Relaxed structures: I4/m Ti5Se4(110) on Fm-3m Au(100)

5 cells of Ti5Se4(110) on 14 of Au(100), with [1-1-3] along [010]; the film is strained by +4.0% and −4.4% in the plane and +0.5% along its normal. The learned potential PET-MAD placed the film on the substrate, for up to three pairs of terminations. DFT then relaxed up to 6 Å on each side of the interface, with the rest of the substrate held and the rest of the film rigid, and the same atoms of each slab alone.

The interface (84 Au, 40 Se and 50 Ti atoms), relaxed in r2SCAN+rVV10:
174
Lattice="-5.8147 5.8147 0 -8.722 -11.6294 0 0 0 38.4" pbc="T T F"
Au -10.173 -7.274 7.197
Au -7.266 -7.274 7.197
Au -13.08 -4.367 7.197
Au -10.173 -4.367 7.197
Au -7.266 -4.367 7.197
Au -4.358 -4.367 7.197
Au -10.173 -1.46 7.197
Au -7.266 -1.46 7.197
Au -4.358 -1.46 7.197
Au -1.451 -1.46 7.197
Au -7.266 1.447 7.197
Au -4.358 1.447 7.197
Au -1.451 1.447 7.197
Au -4.358 4.355 7.197
Au -8.721 -8.729 9.234
Au -11.628 -5.822 9.234
Au -8.721 -5.822 9.234
Au -5.814 -5.822 9.234
Au -11.629 -2.915 9.234
Au -8.721 -2.915 9.234
Au -5.814 -2.915 9.234
Au -2.906 -2.915 9.234
Au -8.721 -0.007 9.234
Au -5.814 -0.007 9.234
Au -2.906 -0.007 9.234
Au -5.814 2.9 9.234
Au -2.906 2.9 9.234
Au -5.814 5.807 9.234
Au -10.169 -10.173 11.302
Au -13.076 -7.265 11.302
Au -10.169 -7.265 11.302
Au -7.262 -7.265 11.302
Au -13.076 -4.358 11.302
Au -10.169 -4.358 11.302
Au -7.262 -4.358 11.302
Au -4.354 -4.358 11.302
Au -10.169 -1.451 11.302
Au -7.262 -1.451 11.302
Au -4.354 -1.451 11.302
Au -1.447 -1.451 11.302
Au -7.262 1.457 11.302
Au -4.354 1.457 11.302
Au -8.72 -11.611 13.322
Au -11.632 -8.706 13.328
Au -8.668 -8.689 13.347
Au -11.615 -5.778 13.347
Au -2.916 -0.008 13.343
Au -5.863 2.901 13.334
Au -8.674 -5.793 13.371
Au -5.791 -5.811 13.38
Au -11.597 -2.879 13.372
Au -8.7 -2.906 13.38
Au -5.825 -2.921 13.376
Au -2.918 -2.93 13.369
Au -8.723 -0.011 13.38
Au -5.865 -0.017 13.36
Au -10.163 -10.144 15.311
Au -10.166 -7.252 15.329
Au -4.416 1.474 15.303
Au -4.395 4.393 15.318
Au -10.171 -4.361 15.409
Au -13.043 -4.319 15.412
Au -1.48 -1.452 15.392
Au -4.38 -1.447 15.365
Au -7.186 -7.268 15.487
Au -7.21 -4.394 15.466
Au -4.353 -4.364 15.452
Au -10.163 -1.467 15.453
Au -7.269 -1.466 15.471
Au -7.322 1.441 15.491
Au -11.676 -8.669 17.348
Au -8.737 -8.754 17.377
Au -8.749 -5.836 17.408
Au -8.697 -2.919 17.431
Au -5.751 -0.003 17.443
Au -2.923 0.151 17.361
Au -5.773 2.909 17.403
Au -5.808 5.803 17.373
Au -11.685 -5.853 17.462
Au -5.785 -2.951 17.528
Au -2.982 -2.743 17.518
Au -8.815 0.029 17.523
Au -5.819 -5.895 17.646
Au -11.585 -2.982 17.687
Ti -10.014 -1.704 19.711
Ti -10.539 -5.172 19.757
Ti -3.607 -4.104 19.796
Ti -3.047 -0.77 19.822
Ti -11.108 -8.805 19.885
Se -9.539 -10.78 19.975
Se -8.974 -7.214 19.969
Se -8.366 -3.694 20.004
Se -7.759 -0.249 20.005
Se -7.152 3.186 19.979
Se -12.529 -6.803 20.663
Se -5.616 -5.627 20.678
Se -11.995 -3.291 20.684
Se -5.043 -2.178 20.688
Se -4.398 1.296 20.664
Ti -8.519 -9.066 21.741
Ti -7.96 -5.569 21.75
Ti -6.176 4.877 21.74
Ti -7.389 -2.078 21.765
Ti -6.767 1.395 21.755
Ti -9.24 -0.075 22.149
Ti -10.384 -7.065 22.171
Ti -9.822 -3.562 22.154
Ti -2.836 -2.439 22.15
Ti -2.246 1.028 22.172
Ti -5.811 -7.394 22.56
Ti -12.204 -5.087 22.555
Ti -5.247 -3.92 22.58
Ti -4.663 -0.435 22.572
Ti -4.066 3.043 22.557
Se -8.751 -10.842 23.634
Se -8.176 -7.35 23.641
Se -6.428 3.115 23.643
Se -7.612 -3.861 23.655
Se -7.025 -0.367 23.658
Ti -10.226 -8.884 24.374
Se -11.808 -6.885 24.409
Se -4.834 -5.714 24.415
Ti -9.655 -5.396 24.373
Se -11.228 -3.391 24.411
Se -4.252 -2.226 24.413
Ti -9.078 -1.896 24.377
Ti -2.088 -0.743 24.367
Se -3.664 1.259 24.412
Ti -8.491 1.593 24.375
Se -9.254 -8.99 26.746
Se -8.672 -5.501 26.746
Se -8.091 -2.012 26.746
Se -1.113 -0.849 26.746
Se -7.51 1.477 26.746
Ti -10.83 -6.994 26.796
Ti -10.249 -3.505 26.796
Ti -3.271 -2.342 26.796
Ti -9.667 -0.016 26.796
Ti -2.69 1.147 26.796
Se -5.925 -7.369 27.538
Se -12.322 -5.043 27.538
Se -5.344 -3.88 27.538
Se -4.762 -0.391 27.538
Se -4.181 3.098 27.538
Ti -8.862 -10.802 28.573
Ti -8.281 -7.313 28.573
Ti -7.699 -3.825 28.573
Ti -7.118 -0.336 28.573
Ti -6.537 3.153 28.573
Ti -10.695 -8.8 28.971
Ti -10.114 -5.312 28.971
Ti -3.136 -4.149 28.971
Ti -9.532 -1.823 28.971
Ti -2.555 -0.66 28.971
Ti -12.555 -6.804 29.455
Ti -5.578 -5.641 29.455
Ti -11.974 -3.315 29.455
Ti -4.996 -2.152 29.455
Ti -4.415 1.337 29.455
Se -8.494 -9.088 30.489
Se -7.912 -5.6 30.489
Se -7.331 -2.111 30.489
Se -6.749 1.378 30.489
Se -6.168 4.867 30.489
Ti -9.992 -7.11 30.953
Ti -9.411 -3.621 30.953
Ti -2.433 -2.458 30.953
Ti -8.829 -0.132 30.953
Ti -1.852 1.031 30.953
Se -11.526 -5.13 31.254
Se -4.548 -3.967 31.254
Se -10.944 -1.641 31.254
Se -3.967 -0.478 31.254
Se -3.385 3.01 31.254

The strained slab of I4/m Ti5Se4(110) alone (40 Se and 50 Ti atoms), relaxed in r2SCAN+rVV10:
90
Lattice="-5.8147 5.8147 0 -8.722 -11.6294 0 0 0 25.6" pbc="T T F"
Se -9.588 -10.743 7.124
Se -9.007 -7.254 7.124
Se -8.426 -3.766 7.124
Se -7.844 -0.277 7.124
Se -7.263 3.212 7.124
Ti -11.112 -8.75 7.418
Ti -10.531 -5.261 7.418
Ti -3.553 -4.098 7.418
Ti -9.949 -1.772 7.418
Ti -2.972 -0.609 7.418
Se -12.604 -6.779 7.873
Se -5.626 -5.615 7.873
Se -12.022 -3.29 7.873
Se -5.045 -2.127 7.873
Se -4.463 1.362 7.873
Ti -8.53 -9.074 8.917
Ti -7.948 -5.585 8.917
Ti -7.367 -2.097 8.917
Ti -6.785 1.392 8.917
Ti -6.204 4.881 8.917
Ti -10.421 -7.063 9.405
Ti -9.84 -3.574 9.405
Ti -2.862 -2.411 9.405
Ti -9.258 -0.086 9.405
Ti -2.281 1.077 9.405
Ti -5.87 -7.389 9.8
Ti -12.266 -5.063 9.8
Ti -5.288 -3.9 9.8
Ti -4.707 -0.411 9.8
Ti -4.125 3.078 9.8
Se -8.791 -10.837 10.827
Se -8.21 -7.348 10.827
Se -7.628 -3.859 10.827
Se -7.047 -0.37 10.827
Se -6.465 3.119 10.827
Ti -10.267 -8.883 11.578
Se -11.847 -6.882 11.64
Se -4.869 -5.719 11.64
Ti -9.686 -5.394 11.578
Se -11.265 -3.393 11.64
Se -4.287 -2.23 11.64
Ti -9.104 -1.905 11.578
Ti -2.127 -0.742 11.578
Se -3.706 1.259 11.64
Ti -8.523 1.584 11.578
Se -9.258 -8.993 13.951
Ti -10.834 -6.997 14.001
Se -8.676 -5.504 13.951
Ti -10.253 -3.509 14.001
Ti -3.275 -2.345 14.001
Se -8.095 -2.015 13.951
Se -1.117 -0.852 13.951
Ti -9.671 -0.02 14.001
Ti -2.694 1.143 14.001
Se -7.513 1.473 13.951
Se -5.929 -7.372 14.743
Se -12.325 -5.046 14.743
Se -5.348 -3.883 14.743
Se -4.766 -0.394 14.743
Se -4.185 3.094 14.743
Ti -8.866 -10.806 15.779
Ti -8.285 -7.317 15.779
Ti -7.704 -3.828 15.779
Ti -7.122 -0.339 15.779
Ti -6.541 3.15 15.779
Ti -10.699 -8.804 16.176
Ti -10.118 -5.315 16.176
Ti -3.14 -4.152 16.176
Ti -9.536 -1.826 16.176
Ti -2.559 -0.663 16.176
Ti -12.559 -6.807 16.66
Ti -5.582 -5.644 16.66
Ti -11.978 -3.318 16.66
Ti -5 -2.155 16.66
Ti -4.419 1.333 16.66
Se -8.498 -9.092 17.694
Se -7.916 -5.603 17.694
Se -7.335 -2.114 17.694
Se -6.753 1.375 17.694
Se -6.172 4.863 17.694
Ti -9.996 -7.113 18.158
Ti -9.415 -3.624 18.158
Ti -2.437 -2.461 18.158
Ti -8.833 -0.135 18.158
Ti -1.856 1.028 18.158
Se -11.53 -5.134 18.459
Se -4.552 -3.971 18.459
Se -10.948 -1.645 18.459
Se -3.971 -0.482 18.459
Se -3.389 3.007 18.459
